Relaxed crystal structures

SbP2O7 (P21/c), relaxed in r2SCAN:
{"group": "P2_1/c", "cell": {"a": 8.114, "b": 15.854, "c": 8.277, "beta": 90.04}, "sites": [["Sb", "4e", 0.1302, 0.1288, 0.4875], ["Sb", "4e", 0.3481, 0.6322, 0.5379], ["P", "4e", 0.0428, 0.1702, 0.8859], ["P", "4e", 0.2471, 0.5898, 0.1524], ["P", "4e", 0.2826, 0.0732, 0.0675], ["P", "4e", 0.4649, 0.6704, 0.9145], ["O", "4e", 0.0168, 0.1609, 0.7063], ["O", "4e", 0.1224, 0.6726, 0.522], ["O", "4e", 0.1275, 0.6601, 0.1179], ["O", "4e", 0.1277, 0.0864, 0.9509], ["O", "4e", 0.1505, 0.2428, 0.939], ["O", "4e", 0.1795, 0.5032, 0.1421], ["O", "4e", 0.2662, 0.5215, 0.6111], ["O", "4e", 0.2801, 0.1289, 0.21], ["O", "4e", 0.3465, 0.6051, 0.3114], ["O", "4e", 0.3566, 0.1553, 0.6193], ["O", "4e", 0.3547, 0.6671, 0.7637], ["O", "4e", 0.4003, 0.5972, 0.0263], ["O", "4e", 0.4295, 0.085, 0.9494], ["O", "4e", 0.4366, 0.7454, 0.4996]]}

Zn2Sn2SbP3 (P2221), relaxed in r2SCAN:
{"group": "P222_1", "cell": {"a": 5.81, "b": 5.823, "c": 11.66}, "sites": [["Zn", "4e", 0.7312, 0.2699, 0.1349], ["Sn", "4e", 0.2554, 0.7427, 0.1283], ["Sb", "2a", 0.957, 0, 0], ["P", "2b", 0.517, 0.5, 0], ["P", "2c", 0, 0.4799, 0.25], ["P", "2d", 0.5, 0.0138, 0.25]]}

Sr2ZnSbP (Cmc21), relaxed in r2SCAN:
{"group": "Cmc2_1", "cell": {"a": 4.364, "b": 18.492, "c": 7.247}, "sites": [["Sr", "4a", 0, 0.0112, 0], ["Sr", "4a", 0, 0.1923, 0.2398], ["Zn", "4a", 0, 0.3733, 0.0674], ["Sb", "4a", 0, 0.1654, 0.7438], ["P", "4a", 0, 0.4278, 0.7771]]}

Sr2ZnSbP (P-6m2), relaxed in r2SCAN:
{"group": "P-6m2", "cell": {"a": 4.406, "c": 8.514}, "sites": [["Sr", "2g", 0, 0, 0.267], ["Zn", "1c", "1/3", "2/3", 0], ["P", "1e", "2/3", "1/3", 0], ["Sb", "1d", "1/3", "2/3", 0.5]]}

K2SbO2(PO4) (Pnma), relaxed in r2SCAN:
{"group": "Pnma", "cell": {"a": 9.422, "b": 5.909, "c": 11.027}, "sites": [["K", "4c", 0.1165, 0.25, 0.3405], ["K", "4c", 0.1724, 0.25, 0.6936], ["Sb", "4a", 0, 0, 0], ["P", "4c", 0.3046, 0.25, 0.0104], ["O", "4c", 0.0009, 0.25, 0.1177], ["O", "4c", 0.3286, 0.25, 0.1454], ["O", "4c", 0.4339, 0.25, 0.9305], ["O", "4c", 0.4659, 0.25, 0.6176], ["O", "8d", 0.2114, 0.0351, 0.9727]]}
